Relaxed structures from a DFT study of an N vacancy near the interface of SiO2 on Si3N4

They can include metastable forms and reference structures, such as a clean host or a free molecule. Learned potentials proposed many of the starting structures, and made any amorphous part.

A periodic cell (H11N80O75Si97, net moment 1 μB), relaxed in HSE06:
263
Lattice="11.3 0 0 0 11.3 0 0.0291 0.0511 25.4063" pbc="T T T"
O 6.371 10.083 0.247
N 1.794 6.483 0.346
Si 6.893 8.544 0.296
Si 3.27 9.69 0.337
O 8.919 5.907 0.417
N 10.727 7.871 0.433
O 10.415 10.609 0.37
Si 9.615 2.321 0.703
O 5.08 5.805 0.73
N 4.224 8.299 0.845
O 11.08 2.989 0.929
Si 6.161 4.58 0.896
N 1.7 9.275 0.881
Si 1.123 2.037 1.056
N 3.855 11.098 1.127
N 8.282 3.198 1.273
Si 3.434 3.825 1.311
Si 10.005 6.63 1.412
Si 5.587 10.873 1.377
N 5.031 3.412 1.615
O 2.514 2.549 1.696
N 6.336 1.004 1.751
N 9.258 0.983 1.877
N 6.644 7.822 1.87
Si 10.578 11.175 1.915
N 11.201 5.526 1.989
Si 1.521 6.149 1.968
Si 7.785 1.751 2.148
N 0.654 0.902 2.217
N 2.714 4.973 2.336
Si 5.059 8.349 2.411
Si 1.297 9.213 2.574
Si 5.486 2.159 2.726
Si 7.866 4.193 2.701
N 9.184 7.126 2.925
N 10.976 9.799 2.856
N 5.233 9.989 2.862
Si 3.786 10.98 2.916
H 10.272 9.076 2.958
Si 7.451 6.843 3.051
N 1.472 7.559 3.075
N 6.984 2.767 3.377
Si 10.94 4.629 3.433
H 3.647 6.813 3.503
N 2.382 10.186 3.52
N 4.306 1.245 3.652
N 0.845 3.443 3.739
N 9.417 3.914 3.662
N 4.41 7.436 3.717
Si 0.694 1.712 3.827
Si 2.356 4.245 3.846
H 9.713 1.889 4.089
N 10.45 1.305 4.454
N 11.176 5.999 4.644
Si 9.681 6.727 4.571
N 6.828 7.38 4.629
N 2.421 5.673 4.727
Si 1.35 6.925 4.719
N 1.942 1.152 4.901
N 3.417 3.524 4.98
Si 3.51 1.861 5.106
Si 1.88 10.727 5.099
H 7.328 2.531 5.189
N 8.455 5.579 5.151
Si 5.242 7.194 5.193
Si 9.007 4.006 5.389
N 0.313 10.424 5.673
Si 10.273 0.324 5.783
N 8.015 2.721 5.925
N 9.276 7.792 5.872
Si 3.305 4.985 5.957
N 4.868 5.655 6.037
Si 7.8 6.86 5.968
N 1.859 7.702 6.209
N 3.061 10.15 6.24
H 10.898 4.877 6.277
N 8.912 10.694 6.278
H 5.539 10.674 6.423
N 10.192 4.213 6.573
N 5.057 8.277 6.567
N 4.165 1.541 6.686
Si 3.348 8.531 6.8
Si 9.294 9.104 6.908
Si 4.27 11.139 6.973
N 10.727 0.861 7.319
N 2.278 5.173 7.367
N 6.997 6.559 7.428
Si 0.349 10.652 7.38
Si 7.458 2.494 7.53
Si 5.788 5.273 7.453
N 6.056 3.548 7.659
Si 1.828 6.797 7.737
N 7.686 9.17 7.742
Si 7.965 10.906 7.746
N 6.781 0.877 7.911
Si 6.319 8.144 7.865
N 10.756 9.302 7.957
N 1.627 0.218 8.142
Si 4.67 2.552 8.09
Si 10.252 3.789 8.192
N 0.588 3.164 8.261
N 3.16 7.697 8.327
Si 0.53 1.503 8.412
N 8.919 2.719 8.479
Si 1.954 4.072 8.627
N 4.207 10.852 8.699
N 3.262 3.097 8.882
N 4.896 5.549 8.865
N 0.585 6.965 8.936
Si 5.654 0.379 9.234
N 8.866 11.177 9.181
Si 0.244 8.617 9.299
Si 4.29 7.026 9.445
Si 2.587 10.982 9.433
N 10.219 4.868 9.532
N 5.609 8.158 9.472
Si 9.401 1.474 9.57
H 5.264 4.995 9.629
N 5.085 1.865 9.709
N 1.692 9.559 9.866
N 11.081 1.279 9.966
H 9.341 4.902 10.028
N 1.699 4.839 10.158
Si 0.235 5.746 10.183
N 6.461 10.661 10.295
Si 3.558 2.308 10.415
N 2.4 1.007 10.666
Si 8.046 11.198 10.672
Si 5.865 9.152 10.847
N 10.905 8.695 10.888
N 8.438 1.594 10.97
N 3.853 6.504 11.036
H 8.794 7.059 11.027
Si 2.916 5.034 11.346
Si 0.645 0.871 11.367
Si 1.171 9.224 11.463
N 3.666 3.491 11.707
N 11.159 6.26 11.823
Si 9.97 7.551 11.759
O 7.05 8.76 11.921
N 4.471 9.182 11.917
N 8.704 10.777 12.225
Si 3.76 7.648 12.318
N 0.947 10.689 12.271
N 2.033 8.026 12.397
Si 9.081 1.189 12.481
N 10.785 1.606 12.591
O 2.22 5.427 12.773
O 5.608 4.754 12.935
Si 1.142 6.628 12.924
Si 7.442 9.954 12.996
N 6.091 11.075 13.03
Si 4.529 3.551 13.248
N 9.612 8.178 13.311
Si 4.617 10.252 13.316
H 10.179 8.997 13.505
O 3.268 11.129 13.516
O 5.408 2.255 13.584
O 8.04 1.657 13.661
N 4.66 7.066 13.751
Si 1.706 10.758 13.791
Si 6.511 1.16 13.948
Si 6.014 5.979 13.912
O 7.46 6.772 13.891
Si 0.117 1.895 14.13
O 1.182 3.097 14.195
O 0.832 6.9 14.506
Si 8.419 7.959 14.517
O 0.936 0.584 14.616
O 3.598 3.751 14.605
N 7.578 9.46 14.645
O 1.513 9.441 14.673
N 4.859 9.56 14.899
O 10.256 2.162 15.199
Si 4.524 7.933 15.242
O 6.21 5.183 15.321
Si 2.246 3.308 15.412
Si 1.532 8.036 15.45
O 6.4 0.548 15.462
Si 6.297 10.209 15.627
O 3.052 7.644 15.817
O 9.124 7.781 15.957
O 2.431 1.899 16.245
O 5.634 7.414 16.331
O 1.536 4.39 16.442
Si 6.344 5.99 16.712
Si 10.259 2.003 16.799
O 10.514 5.824 16.845
O 0.837 8.261 16.883
O 8.777 1.554 17.182
Si 9.31 6.821 17.242
O 6.178 9.986 17.241
O 0.109 0.989 17.279
O 7.833 6.132 17.337
Si 1.714 0.917 17.376
Si 0.224 4.688 17.392
O 10.591 3.391 17.516
O 1.986 10.595 17.485
O 5.494 5.137 17.745
Si 1.242 9.27 18.1
O 4.716 2.807 18.395
Si 8.002 1.802 18.565
O 7.307 3.265 18.599
Si 5.865 10.785 18.622
O 6.867 0.714 18.721
O 2.297 1.586 18.733
Si 5.834 3.927 18.742
O 9.671 7.545 18.663
O 11.123 9.713 18.748
O 4.411 0.177 18.766
O 0.628 5.098 18.885
Si 3.859 1.655 19.142
O 2.128 8.42 19.189
Si 10.004 8.868 19.563
O 9.073 1.518 19.731
O 8.589 9.6 19.804
O 6.065 9.855 19.939
O 5.777 4.651 20.177
O 3.873 6.593 20.224
Si 0.776 4.982 20.485
Si 2.534 7.492 20.477
O 3.948 2.114 20.686
O 1.88 3.826 20.722
O 1.345 6.454 20.906
Si 7.391 9.868 20.876
Si 4.875 5.633 21.086
O 10.633 8.775 21.07
Si 8.99 1.015 21.266
O 10.69 4.555 21.263
O 7.685 0.051 21.513
Si 3.167 3.258 21.516
O 10.256 0.085 21.639
O 2.886 8.476 21.725
O 8.983 2.44 22.048
O 4.031 4.556 21.96
O 5.833 6.545 21.987
O 7.276 8.742 22.035
Si 10.86 9.981 22.164
Si 10.088 3.572 22.444
O 1.138 10.282 22.408
O 2.695 2.489 22.831
Si 6.841 7.419 22.888
O 11.319 2.68 22.963
Si 2.209 9.213 22.984
O 8.146 6.527 23.272
O 10.144 9.488 23.525
Si 1.423 2.957 23.676
O 9.432 4.388 23.687
O 1.436 4.643 23.717
O 1.285 8.151 23.796
O 3.686 6.532 24.019
O 3.258 9.796 24.09
Si 8.367 5.373 24.4
N 6.135 7.756 24.414
Si 2.516 5.519 24.57
H 9.517 1.862 24.745
O 6.941 4.68 24.816
O 1.491 1.902 24.907
Si 4.74 7.102 25.149
Si 9.95 9.274 25.109
O 3.288 4.23 25.174
Si 1.084 8.004 25.388
O 8.454 8.812 25.37

A periodic cell (H11N80O75Si97, charge -1), relaxed in HSE06:
263
Lattice="11.3 0 0 0 11.3 0 0.0291 0.0511 25.4063" pbc="T T T"
O 8.433 8.811 0.003
O 8.946 5.945 0.265
N 1.776 6.477 0.341
Si 6.91 8.55 0.344
Si 3.309 9.614 0.347
O 6.34 10.069 0.285
O 10.347 10.702 0.385
N 10.723 7.904 0.465
Si 6.34 4.229 0.612
O 5.435 5.643 0.633
Si 9.041 2.429 0.943
N 4.244 8.187 0.867
N 1.711 9.261 0.867
O 10.633 2.968 0.983
Si 0.819 2.223 1.065
N 3.855 11.065 1.101
Si 3.443 3.782 1.27
N 5.065 3.286 1.447
N 7.842 3.655 1.372
Si 9.978 6.596 1.373
Si 5.58 10.892 1.416
O 2.323 2.652 1.589
N 6.413 0.951 1.886
N 6.642 7.81 1.902
Si 10.492 11.288 1.93
N 9.084 1.024 2.001
N 11.2 5.503 1.965
Si 1.53 6.138 1.966
N 0.56 1.006 2.214
N 2.783 4.986 2.324
Si 5.06 8.333 2.438
Si 1.25 9.234 2.551
Si 5.572 2.179 2.735
N 10.935 9.865 2.824
N 9.129 7.011 2.895
H 10.221 9.155 2.937
N 5.174 9.972 2.879
Si 3.747 10.998 2.894
Si 7.74 0.629 3.048
Si 7.72 4.132 3.041
Si 7.376 6.691 3.037
N 1.434 7.57 3.067
Si 10.896 4.618 3.417
H 3.655 6.772 3.503
N 2.329 10.213 3.494
N 4.255 1.272 3.594
N 6.702 2.942 3.721
N 0.834 3.466 3.715
N 9.39 3.857 3.707
N 4.391 7.418 3.737
Si 0.683 1.737 3.836
Si 2.356 4.256 3.822
H 9.708 1.864 4.08
N 10.463 1.353 4.516
Si 9.642 6.696 4.546
N 11.146 5.989 4.63
N 6.812 7.305 4.638
N 2.396 5.677 4.72
Si 1.317 6.923 4.706
N 1.928 1.158 4.908
N 3.371 3.522 4.988
Si 3.512 1.86 5.069
Si 1.859 10.735 5.085
H 7.322 2.59 5.226
N 8.457 5.523 5.193
Si 5.23 7.161 5.201
Si 9.047 3.961 5.455
N 0.298 10.418 5.677
Si 10.253 0.322 5.794
N 9.25 7.767 5.859
N 8.054 2.686 5.981
Si 3.271 4.973 5.951
Si 7.782 6.816 5.971
N 4.83 5.64 6.064
N 1.835 7.69 6.211
N 3.05 10.139 6.221
H 10.934 4.878 6.322
N 8.917 10.668 6.305
H 5.54 10.66 6.415
N 10.232 4.214 6.626
N 5.046 8.261 6.571
N 4.161 1.529 6.669
Si 3.333 8.52 6.786
Si 9.281 9.072 6.902
Si 4.265 11.127 6.949
N 10.712 0.839 7.344
N 2.245 5.159 7.37
N 6.98 6.535 7.44
Si 0.335 10.63 7.378
Si 5.769 5.249 7.458
Si 7.467 2.479 7.554
N 6.057 3.529 7.674
Si 1.813 6.786 7.734
N 7.679 9.145 7.756
Si 7.965 10.88 7.754
N 6.785 0.856 7.929
Si 6.308 8.124 7.859
N 10.753 9.272 7.963
N 1.619 0.189 8.144
Si 4.669 2.528 8.071
Si 10.26 3.77 8.236
N 0.59 3.134 8.313
N 3.147 7.684 8.323
Si 0.527 1.473 8.424
N 8.924 2.708 8.525
Si 1.955 4.056 8.634
N 4.204 10.835 8.686
N 3.266 3.083 8.877
N 4.879 5.53 8.875
N 0.583 6.949 8.954
Si 5.651 0.357 9.227
N 8.86 11.15 9.198
Si 0.243 8.601 9.306
Si 4.278 7.013 9.439
Si 2.592 10.961 9.425
N 5.596 8.144 9.474
Si 9.405 1.443 9.583
N 10.224 4.854 9.574
H 5.257 4.986 9.64
N 5.083 1.842 9.704
N 1.696 9.542 9.876
N 11.082 1.237 9.983
H 9.358 4.856 10.09
N 1.708 4.826 10.17
Si 0.244 5.734 10.2
N 6.449 10.646 10.311
Si 3.564 2.293 10.404
N 2.407 0.99 10.667
Si 8.036 11.176 10.68
Si 5.858 9.134 10.846
N 10.913 8.681 10.903
N 8.44 1.567 10.989
N 3.856 6.495 11.041
H 8.803 7.045 11.052
Si 2.927 5.022 11.349
Si 0.66 0.844 11.369
Si 1.182 9.206 11.471
N 3.689 3.482 11.7
N 11.17 6.246 11.845
Si 9.983 7.538 11.775
O 7.038 8.734 11.929
N 4.468 9.17 11.927
N 8.704 10.742 12.23
Si 3.767 7.633 12.324
N 0.965 10.669 12.286
N 2.042 8.01 12.412
Si 9.092 1.15 12.489
N 10.793 1.571 12.6
O 2.235 5.412 12.784
O 5.645 4.747 12.927
Si 1.156 6.612 12.937
Si 7.439 9.928 12.999
N 6.095 11.056 13.042
Si 4.566 3.54 13.225
N 9.628 8.17 13.328
Si 4.618 10.24 13.321
H 10.183 9 13.506
O 3.278 11.133 13.535
O 5.449 2.248 13.568
O 8.069 1.614 13.689
N 4.677 7.048 13.757
Si 1.718 10.745 13.804
Si 6.036 5.967 13.915
O 7.482 6.761 13.909
Si 6.529 1.14 13.954
Si 0.143 1.874 14.123
O 1.256 3.035 14.127
O 0.849 6.887 14.521
Si 8.435 7.955 14.532
O 0.923 0.55 14.64
O 3.645 3.74 14.59
O 1.554 9.424 14.685
N 7.579 9.446 14.653
N 4.858 9.542 14.903
O 10.318 2.23 15.205
Si 4.538 7.912 15.246
O 6.231 5.167 15.324
Si 2.282 3.287 15.366
O 6.397 0.535 15.47
Si 1.556 8.021 15.462
Si 6.293 10.196 15.629
O 3.071 7.613 15.832
O 9.141 7.792 15.975
O 2.456 1.896 16.234
O 5.655 7.398 16.333
O 1.543 4.383 16.353
Si 6.371 5.976 16.713
Si 10.297 2.04 16.802
O 10.54 5.832 16.842
O 0.86 8.265 16.891
O 8.802 1.605 17.149
O 6.165 9.972 17.241
O 0.131 1.007 17.281
O 7.862 6.124 17.336
Si 9.336 6.825 17.254
Si 1.737 0.929 17.375
Si 0.277 4.701 17.352
O 10.64 3.413 17.543
O 2.002 10.607 17.487
O 5.53 5.121 17.751
Si 1.267 9.278 18.106
Si 8.035 1.798 18.547
O 4.744 2.821 18.457
O 7.341 3.26 18.634
Si 5.877 10.794 18.615
O 6.894 0.712 18.666
O 2.32 1.605 18.729
O 9.698 7.543 18.676
O 4.429 0.194 18.781
Si 5.874 3.935 18.777
O 0.79 5.124 18.803
O 11.149 9.707 18.766
Si 3.871 1.665 19.177
O 2.178 8.443 19.18
Si 10.025 8.87 19.584
O 9.125 1.464 19.682
O 8.607 9.602 19.799
O 6.086 9.875 19.934
O 5.835 4.689 20.195
O 3.893 6.587 20.208
Si 0.835 5.001 20.412
Si 2.567 7.502 20.465
O 3.937 2.095 20.731
O 1.93 3.854 20.721
O 1.359 6.478 20.863
Si 7.412 9.892 20.872
O 10.694 4.584 21.072
Si 4.904 5.656 21.097
O 10.639 8.786 21.095
Si 9.029 1.022 21.239
O 7.707 0.084 21.484
Si 3.188 3.269 21.555
O 10.279 0.089 21.655
O 2.91 8.466 21.724
O 9.004 2.479 21.954
O 4.078 4.56 21.962
O 5.821 6.613 21.984
O 7.282 8.793 22.042
Si 10.882 9.986 22.199
Si 10.126 3.618 22.287
O 1.167 10.267 22.421
O 0.09 2.746 22.729
O 2.704 2.539 22.893
Si 6.861 7.458 22.887
Si 2.232 9.184 22.998
O 8.177 6.552 23.157
O 9.563 4.475 23.527
Si 1.374 3.06 23.628
O 10.176 9.513 23.565
O 1.452 4.734 23.663
O 1.295 8.118 23.789
O 3.773 6.514 24.078
O 3.295 9.738 24.095
Si 8.435 5.374 24.252
N 6.204 7.757 24.432
O 7.053 4.514 24.509
Si 2.541 5.553 24.569
O 1.193 2.12 24.907
H 8.786 2.102 24.956
O 3.308 4.262 25.149
Si 4.884 6.993 25.202
Si 9.954 9.327 25.159
Si 1.072 7.998 25.388

A periodic cell (H11N80O75Si97, charge -1), relaxed in HSE06:
263
Lattice="11.3 0 0 0 11.3 0 0.0291 0.0511 25.4063" pbc="T T T"
N 1.78 6.483 0.341
Si 6.886 8.502 0.317
O 6.382 10.05 0.269
O 8.901 5.905 0.438
N 10.719 7.863 0.438
Si 3.286 9.678 0.352
O 10.384 10.588 0.394
Si 9.631 2.303 0.725
O 4.992 5.754 0.682
O 11.099 2.979 0.927
Si 6.125 4.559 0.891
N 4.225 8.281 0.853
N 1.703 9.278 0.881
Si 1.114 2.005 1.052
N 3.88 11.083 1.136
N 8.33 3.198 1.258
Si 3.399 3.795 1.282
Si 9.997 6.625 1.436
Si 5.622 10.861 1.402
N 4.969 3.327 1.517
O 2.483 2.528 1.705
N 6.372 0.986 1.778
N 9.255 0.977 1.912
N 6.653 7.771 1.881
Si 10.557 11.162 1.94
N 11.202 5.519 1.992
Si 1.517 6.136 1.964
N 0.65 0.877 2.221
Si 7.799 1.808 2.167
N 2.711 4.957 2.322
Si 5.083 8.322 2.416
Si 7.699 4.317 2.556
Si 1.3 9.208 2.576
Si 5.47 2.159 2.68
N 9.219 7.167 2.948
N 10.978 9.783 2.87
N 5.244 9.965 2.875
Si 3.803 10.963 2.921
H 10.282 9.049 2.969
Si 7.486 6.763 3.079
N 1.486 7.553 3.067
N 6.933 2.838 3.337
Si 10.924 4.609 3.432
H 3.667 6.792 3.519
N 2.39 10.176 3.525
N 4.31 1.232 3.647
N 9.414 3.91 3.648
N 0.854 3.438 3.745
N 4.422 7.425 3.729
Si 0.702 1.711 3.821
Si 2.362 4.24 3.836
H 9.743 1.931 4.096
N 10.459 1.312 4.456
Si 9.708 6.736 4.581
N 2.443 5.671 4.718
N 11.199 5.997 4.654
Si 1.363 6.917 4.708
N 6.85 7.393 4.654
N 1.95 1.15 4.903
N 3.428 3.521 4.976
Si 3.521 1.857 5.091
Si 1.886 10.728 5.095
H 7.295 2.566 5.162
N 8.501 5.598 5.192
Si 5.268 7.196 5.195
Si 9.005 4 5.335
N 0.318 10.433 5.679
Si 10.278 0.338 5.781
N 7.991 2.731 5.899
Si 3.322 4.982 5.945
N 9.3 7.81 5.885
N 4.879 5.659 6.047
Si 7.824 6.872 5.979
H 10.922 4.805 6.228
N 1.875 7.701 6.202
N 3.062 10.154 6.249
N 8.918 10.709 6.286
H 5.542 10.675 6.43
N 10.208 4.152 6.533
N 5.064 8.279 6.577
N 4.168 1.545 6.687
Si 3.356 8.531 6.795
Si 9.303 9.117 6.909
Si 4.271 11.144 6.973
N 10.731 0.869 7.324
N 2.289 5.176 7.363
N 7.011 6.566 7.445
Si 0.356 10.664 7.379
Si 7.457 2.503 7.505
Si 5.8 5.282 7.457
N 6.058 3.554 7.667
Si 1.836 6.8 7.725
Si 7.968 10.915 7.744
N 7.692 9.182 7.752
N 6.782 0.884 7.913
Si 6.328 8.149 7.862
N 10.765 9.319 7.968
Si 4.674 2.557 8.085
N 1.631 0.227 8.15
Si 10.254 3.788 8.157
N 0.593 3.171 8.267
N 3.162 7.702 8.329
Si 0.534 1.513 8.411
N 8.915 2.725 8.466
Si 1.96 4.078 8.619
N 4.211 10.86 8.705
N 3.266 3.102 8.884
N 4.904 5.555 8.872
N 0.595 6.975 8.934
Si 5.658 0.389 9.232
N 8.868 11.189 9.184
Si 0.255 8.625 9.295
Si 4.294 7.033 9.44
Si 2.595 10.989 9.434
N 10.224 4.871 9.505
N 5.612 8.166 9.476
Si 9.401 1.489 9.56
H 5.278 5.006 9.636
N 5.088 1.872 9.714
H 9.323 4.972 9.947
N 1.702 9.567 9.873
N 11.082 1.29 9.969
N 1.7 4.843 10.155
Si 0.236 5.749 10.165
N 6.462 10.673 10.304
Si 3.561 2.314 10.412
N 2.404 1.014 10.674
Si 8.048 11.211 10.669
Si 5.867 9.161 10.843
N 10.911 8.703 10.887
N 8.441 1.607 10.969
N 3.853 6.511 11.036
H 8.796 7.072 11.019
Si 2.915 5.041 11.34
Si 0.648 0.88 11.363
Si 1.174 9.232 11.463
N 3.665 3.498 11.71
N 11.159 6.263 11.813
Si 9.975 7.558 11.75
O 7.049 8.768 11.925
N 4.474 9.187 11.922
N 8.703 10.788 12.226
Si 3.761 7.654 12.316
N 0.945 10.697 12.274
N 2.034 8.034 12.402
Si 9.081 1.2 12.478
N 10.786 1.613 12.595
O 2.22 5.433 12.771
O 5.608 4.757 12.939
Si 1.141 6.632 12.916
Si 7.442 9.964 12.995
N 6.089 11.082 13.037
Si 4.524 3.557 13.247
N 9.615 8.183 13.307
Si 4.618 10.255 13.318
H 10.177 9.006 13.494
O 3.267 11.129 13.526
O 5.404 2.262 13.594
O 8.037 1.668 13.661
N 4.662 7.071 13.753
Si 1.702 10.763 13.791
Si 6.016 5.985 13.912
O 7.461 6.778 13.889
Si 6.51 1.168 13.951
Si 0.114 1.898 14.133
O 1.174 3.107 14.208
O 0.83 6.903 14.501
Si 8.422 7.966 14.513
O 0.939 0.592 14.619
O 3.594 3.757 14.608
N 7.582 9.467 14.645
O 1.501 9.448 14.676
N 4.863 9.564 14.903
O 10.252 2.157 15.204
Si 4.524 7.937 15.242
O 6.217 5.189 15.32
Si 2.243 3.314 15.42
Si 1.527 8.04 15.447
O 6.404 0.554 15.465
Si 6.3 10.215 15.63
O 3.049 7.651 15.812
O 9.124 7.783 15.955
O 2.43 1.903 16.251
O 5.628 7.414 16.337
O 1.537 4.395 16.454
Si 6.343 5.991 16.713
Si 10.258 2.003 16.804
O 10.51 5.825 16.845
O 0.837 8.26 16.882
O 8.778 1.555 17.19
Si 9.311 6.827 17.245
O 6.182 9.989 17.243
O 0.11 0.99 17.283
O 7.831 6.14 17.34
Si 1.715 0.916 17.379
Si 0.221 4.692 17.401
O 10.589 3.392 17.515
O 1.984 10.593 17.486
O 5.495 5.128 17.738
Si 1.241 9.266 18.104
O 4.718 2.801 18.397
Si 8.004 1.801 18.576
O 7.308 3.264 18.604
Si 5.869 10.783 18.631
O 6.865 0.716 18.723
O 2.3 1.581 18.736
Si 5.833 3.925 18.746
O 9.674 7.548 18.663
O 11.121 9.712 18.749
O 4.413 0.173 18.773
O 0.613 5.103 18.894
Si 3.86 1.652 19.151
O 2.126 8.416 19.19
Si 10.006 8.869 19.574
O 9.074 1.511 19.738
O 8.588 9.593 19.811
O 6.071 9.852 19.944
O 5.772 4.655 20.173
O 3.868 6.594 20.228
Si 0.769 4.98 20.498
Si 2.53 7.493 20.488
O 3.946 2.115 20.691
O 1.885 3.829 20.706
O 1.339 6.455 20.908
Si 7.393 9.858 20.892
Si 4.874 5.636 21.094
O 10.64 8.777 21.076
Si 8.992 1.014 21.279
O 10.685 4.548 21.27
O 7.686 0.047 21.517
Si 3.16 3.26 21.521
O 10.258 0.08 21.639
O 2.879 8.481 21.728
O 8.981 2.44 22.049
O 4.03 4.554 21.957
O 5.84 6.548 21.978
O 7.275 8.733 22.044
Si 10.864 9.981 22.181
O 1.143 10.285 22.412
Si 10.083 3.572 22.467
O 2.681 2.493 22.828
Si 6.843 7.405 22.91
O 11.317 2.674 22.964
Si 2.209 9.213 23
O 8.149 6.52 23.285
O 10.144 9.493 23.534
Si 1.416 2.965 23.69
O 9.427 4.388 23.698
O 1.402 4.659 23.672
O 1.273 8.159 23.801
O 3.649 6.533 23.994
O 3.265 9.788 24.097
Si 8.339 5.354 24.424
N 6.113 7.737 24.419
Si 2.478 5.523 24.554
H 9.57 1.808 24.774
O 6.902 4.673 24.772
O 1.486 1.879 24.897
O 3.187 4.195 25.148
Si 4.71 7.08 25.144
Si 9.932 9.258 25.121
O 8.438 8.772 25.332
Si 1.074 8.008 25.397
